Relaxed structures: amorphous Si54Na32Mg14 oxide

A learned potential made each cell by melting and quenching, and DFT then relaxed it at 0 K.

A cell of the glass, with its volume free (Mg6Na14O59Si23), relaxed in r2SCAN+rVV10:
102
Lattice="11.1855 0 0 0 11.1855 0 0 0 11.1855" pbc="T T T"
Si 4.914 5.504 0.132
O 4.442 4.002 0.394
O 2.894 9.926 0.468
O 3.892 6.656 0.598
O 10.607 0.784 0.732
Na 10.512 4.05 0.695
O 6.333 5.912 0.936
Na 4.788 8.787 0.919
Si 9.002 0.459 0.953
Si 7.889 5.434 1.023
O 8.281 1.87 1.265
Si 10.235 7.293 1.295
Na 5.328 2.124 1.517
O 8.689 6.764 1.623
Na 2.284 5.663 1.765
O 0.064 6.17 1.874
Mg 3.091 11.088 2.013
O 2.694 1.854 2.169
O 7.865 4.303 2.249
O 8.806 10.578 2.168
O 5.075 11.048 2.273
O 10.474 8.493 2.473
Si 8.32 2.774 2.654
Na 0.339 1.461 2.752
Na 5.474 6.718 2.984
Si 9.663 9.701 3.215
O 9.765 2.813 3.315
O 4.507 8.724 3.281
O 7.052 2.077 3.443
Si 2.978 2.662 3.514
O 2.099 10.264 3.473
O 2.477 4.219 3.566
Si 5.188 10.151 3.602
Mg 0.28 7.084 3.82
O 4.565 2.718 3.873
O 2.208 6.691 3.905
O 10.719 10.775 3.863
Na 8.514 5.522 4.051
O 6.614 9.834 4.321
Mg 2.931 8.466 4.364
O 8.933 8.964 4.437
Si 0.915 10.179 4.531
O 1.918 2.011 4.617
Si 6.06 2.732 4.566
Si 2.945 5.441 4.613
O 4.504 5.624 4.677
O 7.028 7.107 4.724
O 4.368 10.992 4.786
Si 7.439 8.622 5.01
O 0.769 8.657 4.976
Na 10.996 3.644 5.094
O 6.803 4.037 5.055
O 10.431 6.016 5.103
Mg 6.096 5.668 5.767
O 5.824 1.749 5.872
O 1.156 11.042 5.922
Si 4.677 0.613 6.133
Si 1.777 1.375 6.119
O 2.352 5.078 6.11
O 3.433 8.49 6.241
O 7.49 8.861 6.639
O 3.295 1.296 6.696
Si 10.436 6.078 6.707
O 0.667 2.16 6.94
O 5.328 6.815 7.248
Na 1.358 8.899 7.19
Na 10.123 0.546 7.256
O 10.204 4.6 7.326
O 0.666 6.631 7.335
O 5.257 10.853 7.28
Na 7.261 2.753 7.424
O 9.407 7.187 7.378
Si 4.04 7.784 7.501
Si 1.978 5.665 7.599
O 6.935 4.968 7.671
Si 8.242 8.183 7.892
O 2.973 6.79 8.231
O 8.11 0.839 8.269
Mg 0.237 3.429 8.33
Si 6.214 6.124 8.481
O 1.793 4.502 8.658
O 4.487 8.754 8.73
O 8.865 9.425 8.78
Si 5.009 10.29 8.756
Na 8.834 5.286 8.943
O 7.298 7.306 8.883
Si 7.968 10.828 9.271
O 10.669 0.116 9.376
O 1.535 9.532 9.421
O 6.425 10.296 9.513
O 3.83 11.118 9.49
O 5.308 5.73 9.721
Mg 10.741 9.408 9.859
O 11.141 2.718 10.112
Na 2.866 3.05 10.222
Si 2.458 10.575 10.257
Si 0.101 1.153 10.41
Na 2.42 7.64 10.418
O 1.714 0.841 10.564
O 8.412 10.957 10.833
O 8.641 4.84 10.971
O 10.507 7.925 11.044

A cell of the glass, with its volume free (Mg6Na14O59Si23), relaxed in r2SCAN+rVV10:
102
Lattice="11.2112 0 0 0 11.2112 0 0 0 11.2112" pbc="T T T"
O 6.359 4.003 0.216
Si 4.827 4.693 0.318
Si 9.736 10.308 0.337
Na 8.392 4.806 0.477
O 9.91 8.747 0.518
O 0.676 3.915 0.643
Na 6.16 10.288 0.695
O 5.848 1.327 0.818
O 10.984 0.066 0.896
O 9.588 2.561 1.002
O 3.989 9.391 1.1
O 8.364 10.729 1.087
Mg 10.551 7.206 1.413
Si 10.821 3.298 1.715
O 4.548 5.386 1.705
Na 2.541 6.636 2.019
Mg 8.752 1.109 2.075
O 8.806 6.492 2.169
Si 0.325 0.53 2.383
Si 5.619 1.459 2.512
O 0.66 2.24 2.452
Na 8.499 8.783 2.565
O 4.655 2.764 2.741
O 10.159 4.396 2.712
O 0.618 7.688 2.751
Mg 3.412 10.293 2.777
O 1.722 11.153 2.761
O 5.047 0.057 2.95
O 7.164 1.612 2.979
Mg 2.646 3 3.116
O 7.443 4.386 3.193
Si 8.806 5.268 3.202
O 10.218 0.493 3.334
Mg 5.452 4.533 3.307
O 2.009 4.891 3.46
Si 0.065 7.956 4.234
O 9.713 8.24 4.385
Mg 7.53 2.727 4.46
O 3.34 9.932 4.733
O 9.073 5.539 4.812
Na 0.053 1.934 4.873
O 2.526 2.517 4.949
Si 1.29 5.218 4.85
O 0.741 9.241 5.017
Na 9.737 10.373 5.122
O 0.076 4.177 5.217
O 0.713 6.71 5.157
O 5.302 4.87 5.287
Na 5.363 11.142 5.268
O 5.883 2.289 5.352
O 9.096 2.911 5.505
Si 2.015 10.026 5.585
Si 9.749 4.346 5.719
O 7.389 10.104 5.899
O 1.323 0.286 6.017
Na 8.039 7.779 5.959
O 2.288 4.917 6.139
Si 5.432 3.547 6.204
Si 2.604 3.319 6.298
Na 4.371 6.649 6.498
O 4.044 3.293 7.085
O 2.327 9.436 7.118
O 9.701 4.887 7.249
Si 7.771 10.721 7.303
O 1.571 2.575 7.397
Na 1.117 7.516 7.426
O 9.408 10.838 7.384
Si 1.51 0.945 7.491
O 7.25 1.05 7.505
O 6.541 3.696 7.466
O 6.203 7.547 7.714
O 4.806 9.867 7.84
O 2.954 0.524 8.136
Si 3.273 10.119 8.25
Si 7.185 2.431 8.286
O 3.131 6.881 8.298
O 10.912 8.915 8.448
O 0.345 0.46 8.498
Si 5.923 8.868 8.54
O 7.26 9.829 8.607
Si 10.448 10.403 8.574
O 8.645 2.94 8.82
Si 9.391 4.434 8.778
Na 6.479 5.681 8.803
Na 3.09 2.997 9.18
O 6.176 2.124 9.545
O 10.845 4.092 9.487
O 8.563 5.527 9.555
Si 3.157 6.277 9.729
Na 9.67 7.576 9.765
O 2.974 9.708 9.777
O 2.05 5.07 9.984
O 9.692 10.789 9.978
O 4.597 5.533 10.146
O 5.338 8.671 10.111
Na 10.36 1.809 10.156
Si 0.533 4.927 10.586
Si 3.829 8.809 10.852
Si 5.699 2.533 11.01
O 11.085 6.276 11.039
O 3.03 7.37 10.951
O 4.167 3.179 11.109

A cell of the glass, with its volume free (Mg6Na14O59Si23), relaxed in r2SCAN+rVV10:
102
Lattice="11.0289 0 0 0 11.0289 0 0 0 11.0289" pbc="T T T"
O 3.129 0.225 0.095
Na 0.933 10.872 0.051
O 10.9 3.825 0.237
O 5.649 7.774 0.247
O 10.087 1.332 0.416
O 2.31 4.988 0.407
Si 6.554 1.448 0.513
Mg 8.992 10.713 0.51
Na 9.37 5.367 0.91
Si 1.207 4.154 1.129
O 10.316 7.41 1.19
Si 3.953 0.031 1.415
Na 1.63 6.975 1.449
O 5.363 0.859 1.531
Mg 6.748 4.195 1.452
O 7.451 2.337 1.588
O 1.693 2.703 1.763
Si 5.203 8.166 1.784
O 4.227 9.491 1.786
O 4.952 4.302 2.117
Mg 9.235 1.875 2.208
O 4.118 6.947 2.156
O 0.538 5.07 2.342
O 7.746 5.435 2.504
O 9.342 10.872 2.515
O 6.468 8.379 2.691
O 3.216 0.708 2.757
Si 4.354 5.532 2.943
Na 8.868 8.204 2.906
Si 1.94 1.682 2.97
O 0.706 0.685 3.209
O 9.913 3.271 3.25
Na 4.993 2.299 3.353
Si 10.672 4.596 3.625
O 2.932 5.041 3.588
Si 10.451 10.787 3.705
Si 8.126 5.633 4.022
Na 5.997 10.078 4.01
O 9.749 5.856 4.105
O 10.849 9.315 4.147
O 5.266 5.905 4.226
O 2.383 2.563 4.319
Si 2.232 4.157 4.721
O 7.584 7.019 4.75
O 9.863 0.667 4.931
O 0.67 4.453 4.891
O 7.699 4.39 4.972
Si 5.979 7.024 5.152
O 5.234 8.417 5.371
O 4.783 1.288 5.488
O 7.231 0.121 5.645
Mg 0.716 8.437 5.6
Na 2.644 0.778 5.821
O 2.258 7.171 5.809
O 2.859 4.553 6.193
Si 6.125 1.19 6.29
Si 9.943 1.397 6.347
O 9.359 2.899 6.353
Si 7.945 3.748 6.431
Mg 3.72 8.532 6.517
O 1.963 9.698 6.549
O 6.701 2.688 6.589
O 6.061 6.237 6.586
O 0.469 1.443 6.816
Si 2.504 6.014 6.886
O 10.638 7.839 7.112
Na 4.324 3.172 7.15
Si 7.674 10.685 7.212
Na 8.296 7.099 7.263
O 9.081 0.513 7.436
O 8.058 4.713 7.688
O 3.807 6.577 7.728
O 7.837 9.236 7.746
O 6.296 0.456 7.795
O 1.228 5.866 7.92
O 2.759 1.919 8.014
Si 5.354 6.013 8.012
Na 10.287 4.356 8.228
Si 2.199 9.714 8.178
Si 1.275 1.472 8.264
O 3.796 9.666 8.287
Na 10.085 9.762 8.35
Si 0.437 7.264 8.356
O 5.293 4.543 8.597
O 1.257 10.923 8.798
O 1.52 8.375 8.868
O 6.191 7.031 8.979
Na 4.332 0.89 9.326
O 0.303 2.292 9.262
Na 5.978 9.45 9.322
Mg 7.075 3.831 9.375
O 10.465 6.93 9.59
O 8.88 3.171 9.813
Si 10.206 2.587 10.44
O 5.932 2.511 10.489
Si 6.76 6.856 10.516
O 10.064 9.468 10.539
O 8.189 7.608 10.615
Na 4.214 4.132 10.729
O 6.91 5.291 10.848
Si 9.809 7.899 10.806
O 7.256 0.144 10.915

A cell of the glass, with its volume free (Mg6Na12O56Si22), relaxed in r2SCAN+rVV10:
96
Lattice="10.928 0 0 0 10.928 0 0 0 10.928" pbc="T T T"
O 8.874 4.425 0.126
Si 6.214 0.474 0.247
O 1.106 0.414 0.708
O 10.531 6.366 0.759
O 3.019 6.736 0.773
Na 4.709 5.197 0.87
Si 1.875 9.968 1.004
O 7.171 10.293 1.002
O 5.193 1.139 1.37
O 3.29 10.28 1.689
O 9.584 9.83 1.911
Na 10.256 1.85 2.037
O 1.074 9.026 2.083
Na 7.57 3.089 2.256
Na 1.271 6.443 2.255
Si 8.111 10.456 2.313
Si 4.34 0.311 2.448
Na 8.903 5.609 2.361
Na 3.582 8.104 2.456
O 6.304 4.985 2.58
O 8.151 0.986 2.907
Si 10.739 9.479 3.03
O 5.65 7.58 3.052
O 5.265 10.188 3.217
O 9.66 3.639 3.336
O 7.639 9.346 3.491
O 3.653 1.269 3.557
Si 6.236 6.118 3.691
O 0.231 10.904 3.719
Si 6.071 8.949 3.847
O 2.629 7.052 4.086
O 10.342 8.353 4.075
O 7.638 6.536 4.356
O 5.018 5.72 4.826
Si 9.882 3.386 4.879
Mg 8.578 8.133 4.884
Si 3.158 0.711 5.039
Na 7.825 1.128 5.114
Si 0.304 0.642 5.227
Si 3.46 6.307 5.194
O 3.034 10.066 5.167
O 1.734 1.443 5.334
O 10.06 1.766 5.263
Na 4.442 3.554 5.289
O 5.896 8.83 5.403
O 0.243 4.133 5.501
Na 1.232 8.362 5.526
O 2.665 4.914 5.627
O 8.595 3.768 5.778
O 4.221 1.399 6.079
Mg 4.223 9.053 6.31
O 6.385 2.742 6.38
O 0.198 10.476 6.369
Si 1.304 4.765 6.512
O 3.82 7.161 6.53
O 8.348 9.107 6.573
O 0.803 6.274 6.92
O 6.417 0.229 6.954
Si 7.584 3.757 7.035
Si 5.48 1.564 7.104
Mg 5.34 5.975 7.114
O 7.114 5.258 7.358
Si 7.304 9.878 7.542
O 4.394 4.417 7.617
Mg 10.025 9.829 7.812
O 1.413 3.933 7.893
Na 1.971 0.087 7.968
O 3.914 9.947 7.996
Na 8.417 6.898 8.116
O 8.122 2.965 8.342
O 10.455 8.062 8.339
O 6.272 8.825 8.294
Si 0.406 6.753 8.446
O 4.972 2.05 8.552
O 8.316 10.551 8.602
Si 4.574 3.643 8.994
O 10.266 5.685 9.099
Si 4.888 9.34 9.097
O 1.809 6.866 9.268
O 0.097 10.525 9.324
Mg 8.551 1.335 9.389
O 1.345 1.836 9.406
Si 1.621 3.441 9.438
O 4.274 7.967 9.735
O 3.171 3.615 9.855
O 5.652 4.263 10.003
Mg 7.426 3.644 10.088
Si 0.306 0.869 10.242
O 5.332 10.464 10.183
Si 2.804 7.553 10.369
O 7.063 1.693 10.603
O 0.665 4.113 10.559
O 2.083 9.033 10.646
O 9.913 1.609 10.701
Si 10.275 5.138 10.686
Na 10.365 8.558 10.737

A cell of the glass, with its volume free (Mg6Na14O59Si23), relaxed in r2SCAN+rVV10:
102
Lattice="11.2125 0 0 0 11.2125 0 0 0 11.2125" pbc="T T T"
Si 10.721 7.216 0.042
O 6.001 2.652 0.102
O 10.69 0.022 0.262
O 7.492 8.5 0.275
Na 3.553 0.036 0.495
O 0.151 5.819 0.583
Si 1.685 5.151 0.713
Si 3.556 7.563 0.683
O 5.133 7.323 0.752
Mg 9.181 1.103 0.91
O 10.613 8.353 1.101
O 2.702 6.358 1.295
O 3.313 9.046 1.283
Si 6.453 8.008 1.404
O 5.709 0.662 1.727
Na 0.947 1.907 1.705
Si 5.912 2.332 1.713
O 1.498 4.043 1.829
Mg 10.798 9.978 2.046
O 8.239 10.976 1.991
O 6.037 9.36 2.221
O 1.496 10.747 2.207
O 9.906 2.283 2.278
O 7.028 6.942 2.443
Si 6.735 10.806 2.44
O 7.316 2.649 2.509
O 4.678 2.924 2.493
Si 2.529 9.595 2.629
Na 10.636 4.818 2.689
O 1.786 8.231 3.112
Si 8.761 2.592 3.374
Na 2.93 3.962 3.482
O 3.571 10.158 3.707
Na 4.213 1.109 3.855
O 10.746 9.99 4.032
Si 7.206 6.931 4.072
O 6.423 11.058 4.121
O 8.815 7.192 4.236
Na 5.7 3.849 4.258
O 9.066 3.867 4.28
O 8.588 1.331 4.436
O 0.105 6.692 4.418
Na 1.372 0.125 4.492
Si 1.525 7.473 4.491
O 6.831 5.545 4.715
Mg 5.034 9.427 4.726
O 2.595 6.291 4.752
O 6.357 8.078 4.837
O 2.526 1.995 4.904
Si 7.697 0.216 5.14
Si 9.965 6.873 5.31
Si 10.069 9.782 5.438
O 8.454 10.032 5.385
O 4.137 4.588 5.749
O 1.613 8.577 5.669
Na 10.549 3.526 6.018
Mg 7.986 4.63 6.015
O 1.568 4.151 6.059
Si 2.746 5.316 6.087
Na 5.274 6.56 6.209
O 10.127 8.297 6.154
Si 2.166 2.597 6.335
O 6.427 3.108 6.274
O 9.72 5.717 6.37
O 4.127 9.167 6.434
O 7.222 0.647 6.629
O 10.601 10.834 6.583
Si 2.586 9.285 6.773
O 0.747 1.871 6.912
Na 7.55 8.37 6.904
O 2.003 10.839 6.875
Si 7.321 2.182 7.239
Mg 4.841 3.623 7.287
Si 0.614 0.321 7.377
O 8.769 2.845 7.356
O 2.762 6.138 7.443
O 7.122 5.711 7.479
O 3.219 2.607 7.552
Na 10.212 7.247 8.188
O 2.074 8.698 8.191
O 6.503 2.078 8.706
O 0.213 0.211 8.949
O 5.038 4.882 8.885
Si 6.592 5.403 8.946
O 8.429 8.745 8.953
Mg 3.318 5.8 9.223
Na 9.696 3.611 9.282
Na 9.064 10.911 9.262
Si 1.8 8.522 9.733
Na 2.928 2.784 9.791
O 7.477 4.25 9.769
O 6.754 6.769 9.807
O 0.466 7.633 9.935
Si 7.115 2.687 10.117
Si 8.008 7.76 10.127
O 3.112 7.657 10.287
Si 0.792 0.116 10.523
O 8.455 1.888 10.505
O 2.241 4.788 10.457
O 9.317 6.802 10.492
O 1.677 9.924 10.501
O 1.816 1.271 10.878

A cell of the glass, with its volume free (Mg6Na14O59Si23), relaxed in r2SCAN+rVV10:
102
Lattice="11.0563 0 0 0 11.0563 0 0 0 11.0563" pbc="T T T"
Mg 5.895 7.48 0.027
Mg 8.439 5.188 0.123
O 7.785 7.072 0.105
O 5.618 9.488 0.07
O 3.248 1.085 0.155
O 9.995 8.745 0.191
O 8.338 10.785 0.426
O 0.053 0.028 0.506
Si 3.111 6.2 0.571
O 4.671 6.086 0.806
Na 1.384 9.227 0.945
Na 8.147 1.883 1.423
O 0.094 3.154 1.472
Si 5.341 9.708 1.606
Si 3.225 0.665 1.738
O 8.71 4.233 1.752
O 2.044 6.013 1.766
O 3.782 10.166 1.899
Mg 0.161 1.253 1.957
Na 5.242 4.063 1.955
O 5.713 8.245 2.266
O 4.341 1.674 2.366
Si 10.179 4.045 2.396
O 6.224 10.857 2.381
O 1.876 0.683 2.541
Na 8.341 9.873 2.562
O 0.558 8.141 2.688
O 10.751 5.542 2.774
Si 0.939 6.62 2.833
O 9.547 0.842 2.969
Si 5.661 1.138 3.196
O 6.678 2.323 3.182
O 5.897 5.672 3.4
Si 5.391 7.164 3.479
Na 7.559 4.216 3.82
O 3.789 7.297 3.776
O 9.951 3.307 3.872
Si 9.681 1.733 4.293
O 1.449 6.422 4.405
O 8.67 8.388 4.39
Na 10.743 9.457 4.42
Na 2.819 10.584 4.37
O 4.996 0.505 4.574
O 6.041 7.806 4.844
Na 9.968 6.401 4.862
O 11.017 1.044 4.985
Si 2.736 7.238 5.01
Si 7.392 8.58 5.306
O 8.506 1.753 5.376
O 6.99 10.159 5.514
O 2.44 8.669 5.634
Na 5.552 5.46 5.75
Si 5.746 0.028 5.98
O 7.165 4.008 6.115
O 3.337 6.119 6.134
O 2.195 0.686 6.338
Si 0.779 1.42 6.344
Si 7.518 2.495 6.439
O 0.733 3.041 6.478
O 6.216 1.492 6.567
O 10.263 5.378 6.825
O 7.574 7.953 6.837
Na 3.94 1.899 7.004
O 4.693 10.468 7.011
O 9.385 9.763 7.069
Mg 2.634 9.903 7.231
Si 0.134 4.244 7.413
O 10.963 0.875 7.612
Na 8.113 5.717 7.58
Si 2.888 5.808 7.66
O 8.256 2.299 7.88
O 1.546 4.947 7.928
Si 8.228 8.974 7.942
O 0.793 9.435 7.918
Si 10.599 10.383 7.976
O 4.117 4.937 8.35
Na 0.16 7.217 8.281
O 2.561 7.21 8.371
O 7.212 9.979 8.646
O 10.504 3.538 8.765
O 9 7.924 8.94
O 3.31 2.555 9.114
Si 8.874 3.155 9.126
O 3.278 9.649 9.141
Mg 5.288 9.957 9.096
O 4.988 7.694 9.332
O 8.049 4.481 9.439
O 9.826 10.624 9.391
Si 3.442 8.094 9.454
O 5.548 0.891 9.713
Si 3.775 4.061 9.688
Mg 7.649 0.54 9.769
Na 0.215 1.583 9.88
Si 4.344 1.775 10.225
O 8.872 2.088 10.312
Si 9.219 7.506 10.534
O 2.722 4.928 10.574
O 10.128 6.194 10.569
O 4.864 3.324 10.703
Na 0.512 4.603 10.794
O 2.742 7.629 10.893
Si 9.797 10.358 11.016
